Relaxed crystal structures

Nd3Pt7Sb4 (C2/m), relaxed in r2SCAN:
{"group": "C2/m", "cell": {"a": 16.656, "b": 4.304, "c": 10.474, "beta": 128.74}, "sites": [["Nd", "2a", 0, 0, 0], ["Nd", "4i", 0.3284, 0, 0.3163], ["Pt", "2c", 0, 0, 0.5], ["Pt", "4i", 0.1226, 0, 0.8457], ["Pt", "4i", 0.3294, 0, 0.7283], ["Pt", "4i", 0.4842, 0, 0.6779], ["Sb", "4i", 0.1384, 0, 0.4079], ["Sb", "4i", 0.3276, 0, 0.9741]]}

PtSbTe (P213), relaxed in PBE:
{"group": "P2_13", "cell": {"a": 6.641}, "sites": [["Pt", "4a", 0.0049, 0.0049, 0.0049], ["Sb", "4a", 0.628, 0.628, 0.628], ["Te", "4a", 0.3733, 0.3733, 0.3733]]}

Pt3Sb2Se2 (C2/m), relaxed in r2SCAN:
{"group": "C2/m", "cell": {"a": 11.714, "b": 8.597, "c": 8.535, "beta": 134.66}, "sites": [["Pt", "4e", 0.25, 0.25, 0], ["Pt", "4g", 0, 0.3082, 0], ["Pt", "4i", 0.2855, 0, 0.3388], ["Sb", "4i", -0.0326, 0, 0.1439], ["Sb", "4i", 0.4705, 0, 0.2243], ["Se", "8j", 0.2913, 0.2871, 0.326]]}

Pt2SbSe2 (P63/mmc), relaxed in r2SCAN:
{"group": "P6_3/mmc", "cell": {"a": 3.937, "c": 15.62}, "sites": [["Pt", "4e", 0, 0, 0.1559], ["Sb", "2c", "1/3", "2/3", 0.25], ["Se", "4f", "2/3", "1/3", 0.0799]]}

Pt2SbTe2 (P63/mmc), relaxed in r2SCAN:
{"group": "P6_3/mmc", "cell": {"a": 4.104, "c": 16.317}, "sites": [["Pt", "4e", 0, 0, 0.1619], ["Sb", "2c", "1/3", "2/3", 0.25], ["Te", "4f", "2/3", "1/3", 0.0837]]}

Pt5SbTe4 (R3m), relaxed in r2SCAN:
{"group": "R3m", "cell": {"a": 3.966, "c": 52.748}, "sites": [["Te", "3a", 0, 0, 0], ["Pt", "3a", 0, 0, 0.6927], ["Sb", "3a", 0, 0, 0.3886], ["Pt", "3a", 0, 0, 0.7478], ["Pt", "3a", 0, 0, 0.1099], ["Te", "3a", 0, 0, 0.467], ["Te", "3a", 0, 0, 0.1984], ["Pt", "3a", 0, 0, 0.5552], ["Pt", "3a", 0, 0, 0.9168], ["Te", "3a", 0, 0, 0.2739]]}

Pt5SbTe4 (R3m), relaxed in r2SCAN:
{"group": "R3m", "cell": {"a": 3.977, "c": 50.995}, "sites": [["Te", "3a", 0, 0, 0], ["Pt", "3a", 0, 0, 0.3601], ["Sb", "3a", 0, 0, 0.7235], ["Pt", "3a", 0, 0, 0.4169], ["Pt", "3a", 0, 0, 0.1133], ["Te", "3a", 0, 0, 0.8042], ["Te", "3a", 0, 0, 0.5277], ["Pt", "3a", 0, 0, 0.2184], ["Pt", "3a", 0, 0, 0.9141], ["Te", "3a", 0, 0, 0.6052]]}

Pt5SbTe3Se (R3m), relaxed in r2SCAN:
{"group": "R3m", "cell": {"a": 3.936, "c": 50.407}, "sites": [["Se", "3a", 0, 0, 0], ["Pt", "3a", 0, 0, 0.3573], ["Sb", "3a", 0, 0, 0.7199], ["Pt", "3a", 0, 0, 0.4149], ["Pt", "3a", 0, 0, 0.112], ["Te", "3a", 0, 0, 0.8036], ["Te", "3a", 0, 0, 0.5284], ["Pt", "3a", 0, 0, 0.2199], ["Pt", "3a", 0, 0, 0.9164], ["Te", "3a", 0, 0, 0.6084]]}

Pt4SbSe3 (P-42m), relaxed in r2SCAN:
{"group": "P-42m", "cell": {"a": 5.236, "c": 6.642}, "sites": [["Sb", "1a", 0, 0, 0], ["Se", "1b", 0.5, 0.5, 0.5], ["Se", "1c", 0, 0, 0.5], ["Se", "1d", 0.5, 0.5, 0], ["Pt", "4n", 0.2543, 0.2543, 0.2553]]}

Pt4TeSe3 (P-42m), relaxed in r2SCAN:
{"group": "P-42m", "cell": {"a": 5.288, "c": 6.545}, "sites": [["Te", "1a", 0, 0, 0], ["Se", "1b", 0.5, 0.5, 0.5], ["Se", "1c", 0, 0, 0.5], ["Se", "1d", 0.5, 0.5, 0], ["Pt", "4n", 0.2547, 0.2547, 0.2545]]}

Pt5Cu4Sb (P4/m), relaxed in r2SCAN:
{"group": "P4/m", "cell": {"a": 6.279, "c": 3.635}, "sites": [["Sb", "1a", 0, 0, 0], ["Cu", "4j", 0.4118, 0.2085, 0], ["Pt", "1d", 0.5, 0.5, 0.5], ["Pt", "4k", 0.1026, 0.3072, 0.5]]}

Pt5Cu4Sb (P-1), relaxed in r2SCAN:
{"group": "P-1", "cell": {"a": 4.569, "b": 5.407, "c": 6.281, "alpha": 76.45, "beta": 74.09, "gamma": 77.91}, "sites": [["Sb", "1a", 0, 0, 0], ["Cu", "2i", 0.4139, 0.5858, 0.209], ["Cu", "2i", 0.7881, 0.2115, 0.4134], ["Pt", "1c", 0, 0.5, 0], ["Pt", "2i", 0.8078, 0.7029, 0.401], ["Pt", "2i", 0.396, 0.1045, 0.2056]]}

Pt5Cu4Sb (C2/m), relaxed in r2SCAN:
{"group": "C2/m", "cell": {"a": 8.764, "b": 3.784, "c": 8.762, "beta": 89.39}, "sites": [["Sb", "2a", 0, 0, 0], ["Pt", "4i", 0.316, 0, 0.1135], ["Pt", "4i", 0.6147, 0, 0.2188], ["Cu", "4i", 0.9035, 0, 0.3188], ["Cu", "4i", 0.2064, 0, 0.4094], ["Pt", "2d", 0, 0.5, 0.5]]}

Pt5Cu4Sb (P-1), relaxed in r2SCAN:
{"group": "P-1", "cell": {"a": 4.839, "b": 6.058, "c": 5.384, "alpha": 99.89, "beta": 72.25, "gamma": 82.77}, "sites": [["Sb", "1a", 0, 0, 0], ["Cu", "2i", 0.3938, 0.2156, 0.2192], ["Cu", "2i", 0.7948, 0.4136, 0.4136], ["Pt", "1b", 0, 0, 0.5], ["Pt", "2i", 0.4073, 0.2021, 0.7017], ["Pt", "2i", 0.7967, 0.4045, 0.9044]]}

Pt5Cu4As (P-1), relaxed in r2SCAN:
{"group": "P-1", "cell": {"a": 4.805, "b": 5.978, "c": 5.288, "alpha": 98.81, "beta": 72.4, "gamma": 82.45}, "sites": [["As", "1a", 0, 0, 0], ["Cu", "2i", 0.389, 0.2167, 0.2201], ["Cu", "2i", 0.7931, 0.4124, 0.4149], ["Pt", "1b", 0, 0, 0.5], ["Pt", "2i", 0.4017, 0.1967, 0.7078], ["Pt", "2i", 0.7977, 0.3973, 0.908]]}

Pt5Cu4As (P-1), relaxed in r2SCAN:
{"group": "P-1", "cell": {"a": 4.505, "b": 5.308, "c": 6.231, "alpha": 76.2, "beta": 73.9, "gamma": 79.35}, "sites": [["As", "1a", 0, 0, 0], ["Cu", "2i", 0.415, 0.5787, 0.2123], ["Cu", "2i", 0.779, 0.2184, 0.4106], ["Pt", "1c", 0, 0.5, 0], ["Pt", "2i", 0.8187, 0.7161, 0.3908], ["Pt", "2i", 0.389, 0.0981, 0.2003]]}

Pt5Cu4Sb (C2/m), relaxed in r2SCAN:
{"group": "C2/m", "cell": {"a": 13.955, "b": 3.986, "c": 5.392, "beta": 106.75}, "sites": [["Sb", "2a", 0, 0, 0], ["Cu", "4i", 0.6072, 0, 0.7863], ["Cu", "4i", 0.2019, 0, 0.6009], ["Pt", "2c", 0, 0, 0.5], ["Pt", "4i", 0.2006, 0, 0.0967], ["Pt", "4i", 0.6019, 0, 0.3022]]}
